Crystal record: TiPt2Se6 (C2/m)

TiPt2Se6 was derived from SnPt2Se6 (C2/m; itself a constructed crystal) by replacing Sn by Ti.

VASP relaxed the cell in r2SCAN+D3(BJ), with PBE PAW potentials (Ti_sv, Se, Pt), a 450 eV cutoff, Gaussian smearing of 0.1 eV. That geometry also served for the hybrid HSE06+D3(BJ) (VASP). A copy was also relaxed with rev-vdW-DF2 (VASP).

Computing times, on virtual CPUs of a shared Intel Xeon server
Method | k-points | One run
r2SCAN+D3(BJ) (VASP) | 9×9×4 | not given
r2SCAN+D3(BJ) (GPAW) | 9×9×4 | 13 min on 8 CPUs
rev-vdW-DF2 (VASP) | 9×9×4 | not given
HSE06+D3(BJ) (VASP) | 8×8×4 | not given
One run is the wall time to compute the 9-atom cell from scratch, at fixed geometry with those k-points, plus any analysis of its bands, orbitals and charges, which differs between methods. HSE06+D3(BJ) (VASP) takes its exact exchange from every second k-point along each axis.

A machine-learned potential finds that this structure, once disturbed, distorts and gains at least 18 meV per atom. Spin-orbit coupling is left out of the properties listed below, though the crystal holds Pt.

The crystal is monoclinic (C2/m). Its primitive cell in POSCAR format:
TiPt2Se6
1.0
-1.8257 -2.4576 5.5326
1.8257 -2.4576 5.5326
0 10.2076 -0.4726
Se Ti Pt
6 1 2
Direct
0.0033 0.0033 0.2528
0.9967 0.9967 0.7472
0.321 0.321 0.4191
0.679 0.679 0.5809
0.3337 0.3337 0.9177
0.6663 0.6663 0.0823
0 0 0
0.3364 0.3364 0.6704
0.6636 0.6636 0.3296

Band gap (eV): r2SCAN+D3(BJ) gives 0.41, HSE06+D3(BJ) gives 0.84, rev-vdW-DF2 gives 0.10
Formation energy (eV/atom): r2SCAN+D3(BJ) gives −0.683, rev-vdW-DF2 gives −0.574
Volume per atom (Å³): r2SCAN+D3(BJ) gives 22.44, rev-vdW-DF2 gives 22.50
Harmonic-mean electron mass (m_e): r2SCAN+D3(BJ) gives 0.372

In r2SCAN+D3(BJ) the gap is indirect; the valence edge is mainly Se p; the conduction edge is mainly Ti d.